Relaxed crystal structures

HgO (I4/mmm), relaxed in r2SCAN+rVV10:
{"group": "I4/mmm", "cell": {"a": 3.385, "c": 4.933}, "sites": [["Hg", "2a", 0, 0, 0], ["O", "2b", 0, 0, 0.5]]}

Hg2O (P-3m1), relaxed in r2SCAN+rVV10:
{"group": "P-3m1", "cell": {"a": 3.428, "c": 4.983}, "sites": [["Hg", "2d", "1/3", "2/3", 0.2893], ["O", "1a", 0, 0, 0]]}

Hg5O (P-3m1), relaxed in r2SCAN+rVV10:
{"group": "P-3m1", "cell": {"a": 3.507, "c": 11.462}, "sites": [["O", "1a", 0, 0, 0], ["Hg", "2d", "1/3", "2/3", 0.122], ["Hg", "2d", "2/3", "1/3", 0.3066], ["Hg", "1b", 0, 0, 0.5]]}

Hg4O (Pmma), relaxed in r2SCAN+rVV10:
{"group": "Pmma", "cell": {"a": 6.541, "b": 10.488, "c": 3.398}, "sites": [["Hg", "2a", 0, 0, 0], ["O", "2e", 0.25, 0, 0.3464], ["Hg", "4k", 0.25, 0.2709, 0.6105], ["Hg", "2b", 0, 0.5, 0]]}

Hg5O (R-3m), relaxed in r2SCAN+rVV10:
{"group": "R-3m", "cell": {"a": 3.273, "c": 42.14}, "sites": [["Hg", "3a", 0, 0, 0], ["Hg", "6c", 0, 0, 0.0661], ["Hg", "6c", 0, 0, 0.1308], ["O", "3b", 0, 0, 0.5]]}

Hg (P6/mmm), no spin, relaxed in r2SCAN+rVV10:
{"group": "P6/mmm", "cell": {"a": 3.144, "c": 2.929}, "sites": [["Hg", "1a", 0, 0, 0]]}

Hg5O (R-3m), no spin, relaxed in r2SCAN+rVV10:
{"group": "R-3m", "cell": {"a": 3.403, "c": 38.141}, "sites": [["Hg", "3a", 0, 0, 0], ["Hg", "6c", 0, 0, 0.0715], ["Hg", "6c", 0, 0, 0.2047], ["O", "3b", 0, 0, 0.5]]}

Hg9O (R-3m), relaxed in r2SCAN+rVV10:
{"group": "R-3m", "cell": {"a": 3.204, "c": 78.051}, "sites": [["Hg", "3a", 0, 0, 0], ["Hg", "6c", 0, 0, 0.0376], ["Hg", "6c", 0, 0, 0.075], ["Hg", "6c", 0, 0, 0.1116], ["Hg", "6c", 0, 0, 0.1468], ["O", "3b", 0, 0, 0.5]]}

Hg3O (C2/m), no spin, relaxed in r2SCAN+rVV10:
{"group": "C2/m", "cell": {"a": 5.756, "b": 3.749, "c": 15.546, "beta": 102.36}, "sites": [["Hg", "2a", 0, 0, 0], ["O", "4i", 0.1759, 0, 0.1249], ["Hg", "4i", 0.9002, 0, 0.2096], ["Hg", "4i", 0.6996, 0, 0.3529], ["Hg", "2d", 0, -0.5, 0.5]]}

Hg9O2 (C2/m), relaxed in r2SCAN+rVV10:
{"group": "C2/m", "cell": {"a": 6.203, "b": 3.573, "c": 21.992, "beta": 104.03}, "sites": [["Hg", "2a", 0, 0, 0], ["O", "4i", 0.1487, 0, 0.0908], ["Hg", "4i", 0.8647, 0, 0.1479], ["Hg", "4i", 0.6175, 0, 0.2436], ["Hg", "4i", 0.371, 0, 0.3455], ["Hg", "4i", 0.1233, 0, 0.4486]]}

Hg3O (P-1), no spin, relaxed in r2SCAN+rVV10:
{"group": "P-1", "cell": {"a": 3.433, "b": 3.489, "c": 14.94, "alpha": 89.2, "beta": 93.91, "gamma": 63.21}, "sites": [["Hg", "1a", 0, 0, 0], ["O", "2i", 0.6078, 0.2047, 0.1029], ["Hg", "2i", 0.8632, 0.5316, 0.1982], ["Hg", "2i", 0.1735, 0.7631, 0.3481], ["Hg", "1f", 0.5, 0, 0.5]]}

Hg3O (P-1), relaxed in r2SCAN+rVV10:
{"group": "P-1", "cell": {"a": 3.433, "b": 3.489, "c": 14.94, "alpha": 89.2, "beta": 93.91, "gamma": 63.21}, "sites": [["Hg", "1a", 0, 0, 0], ["O", "2i", 0.6078, 0.2046, 0.103], ["Hg", "2i", 0.8632, 0.5316, 0.1982], ["Hg", "2i", 0.1736, 0.7631, 0.3481], ["Hg", "1f", 0.5, 0, 0.5]]}

Hg15O2 (R-3m), no spin, relaxed in r2SCAN+rVV10:
{"group": "R-3m", "cell": {"a": 3.229, "c": 132.744}, "sites": [["Hg", "3b", 0, 0, 0.5], ["O", "6c", 0, 0, 0.485], ["Hg", "6c", 0, 0, 0.011], ["Hg", "6c", 0, 0, 0.033], ["Hg", "6c", 0, 0, 0.0549], ["Hg", "6c", 0, 0, 0.0768], ["Hg", "6c", 0, 0, 0.0988], ["Hg", "6c", 0, 0, 0.1204], ["Hg", "6c", 0, 0, 0.1411]]}

Hg9O (R-3m), relaxed in r2SCAN:
{"group": "R-3m", "cell": {"a": 3.267, "c": 78.59}, "sites": [["Hg", "3a", 0, 0, 0], ["Hg", "6c", 0, 0, 0.0379], ["Hg", "6c", 0, 0, 0.0755], ["Hg", "6c", 0, 0, 0.1121], ["Hg", "6c", 0, 0, 0.1472], ["O", "3b", 0, 0, 0.5]]}

Hg9O (R-3m), relaxed in r2SCAN+rVV10:
{"group": "R-3m", "cell": {"a": 3.216, "c": 158.819}, "sites": [["Hg", "3b", 0, 0, 0.5], ["O", "6c", 0, 0, 0.4875], ["Hg", "3a", 0, 0, 0], ["Hg", "6c", 0, 0, 0.0183], ["Hg", "6c", 0, 0, 0.0365], ["Hg", "6c", 0, 0, 0.0549], ["Hg", "6c", 0, 0, 0.0731], ["Hg", "6c", 0, 0, 0.0915], ["Hg", "6c", 0, 0, 0.1098], ["Hg", "6c", 0, 0, 0.1279], ["Hg", "6c", 0, 0, 0.1452]]}
